Relaxed surfaces of HfAl2 (P63/mmc)

Miller indices refer to the conventional cell with roughly a = 5.2 Å, c = 8.7 Å. A slab's termination, or an adsorbate's site, needn't be the most stable one. Unless it was free, the lattice is the bulk crystal's, which may come from another functional.

A (10-12) slab (64 Al and 32 Hf atoms), relaxed in r2SCAN:
96
Lattice="10.4649 0 0 0 12.525 0 0 0 27.5111" pbc="T T F"
Al 2.625 6.116 7.543
Al 10.449 12.305 7.63
Al 2.637 9.119 7.965
Al 7.822 9.269 8.018
Hf 0.04 4.825 8.28
Hf 5.191 4.831 8.294
Al 1.358 2.073 8.428
Al 9.115 2.105 8.413
Al 3.884 2.245 8.495
Al 6.583 2.265 8.485
Hf 2.551 11.809 8.98
Hf 7.909 11.876 9.018
Hf 5.252 9.871 9.241
Hf 10.447 9.938 9.222
Al 6.553 7.172 9.435
Al 9.148 7.181 9.414
Al 1.286 7.228 9.567
Al 3.941 7.216 9.586
Al 5.229 0.313 9.836
Hf 2.612 4.491 9.975
Hf 7.859 4.499 9.977
Al 0.002 0.419 10.146
Al 5.231 2.944 10.644
Al 0.006 3.007 10.594
Al 2.614 9.234 10.625
Al 7.848 9.199 10.636
Al 5.255 5.631 11.112
Al 10.443 5.655 11.11
Hf 2.63 1.471 11.254
Hf 7.84 1.507 11.272
Al 3.965 11.333 11.611
Al 6.504 11.338 11.618
Al 1.272 11.302 11.657
Al 9.191 11.303 11.664
Hf 0.002 8.538 12.07
Hf 5.23 8.548 12.062
Hf 7.85 6.67 12.315
Hf 2.613 6.664 12.358
Al 1.334 3.916 12.719
Al 3.896 3.914 12.728
Al 6.572 3.913 12.724
Al 9.128 3.914 12.71
Hf 0.005 1.185 13.11
Hf 5.23 1.176 13.118
Al 2.626 9.613 13.252
Al 7.84 9.619 13.253
Al 5.231 5.969 13.755
Al 10.464 5.966 13.757
Al 2.617 12.226 13.755
Al 7.85 12.233 13.756
Al 2.608 2.315 14.258
Al 7.859 2.322 14.259
Hf 5.237 10.75 14.401
Hf 10.463 10.759 14.393
Al 1.339 8.021 14.787
Al 3.895 8.02 14.801
Al 6.567 8.019 14.792
Al 9.128 8.021 14.783
Hf 2.617 5.265 15.196
Hf 7.846 5.27 15.153
Hf 5.234 3.397 15.441
Hf 10.462 3.387 15.449
Al 3.959 0.631 15.847
Al 1.271 0.597 15.893
Al 6.505 0.633 15.854
Al 9.197 0.602 15.9
Hf 2.607 10.428 16.239
Hf 7.862 10.464 16.257
Al 0.022 6.303 16.399
Al 5.21 6.28 16.401
Al 2.615 2.736 16.875
Al 7.846 2.701 16.886
Al 5.238 8.928 16.917
Al 10.464 8.991 16.867
Al 5.234 11.516 17.365
Hf 2.627 7.436 17.534
Hf 7.845 7.444 17.536
Al 10.461 11.621 17.675
Al 6.518 4.707 17.944
Al 9.174 4.719 17.925
Al 1.321 4.762 18.076
Al 3.915 4.754 18.097
Hf 5.214 1.997 18.289
Hf 0.02 2.063 18.27
Hf 2.677 0.058 18.493
Hf 7.783 0.125 18.531
Al 1.35 9.67 19.026
Al 9.117 9.69 19.016
Al 3.882 9.829 19.098
Al 6.591 9.862 19.083
Hf 5.272 7.109 19.231
Hf 10.424 7.103 19.217
Al 2.589 2.666 19.493
Al 7.869 2.816 19.546
Al 5.216 12.154 19.882
Al 7.857 5.819 19.968
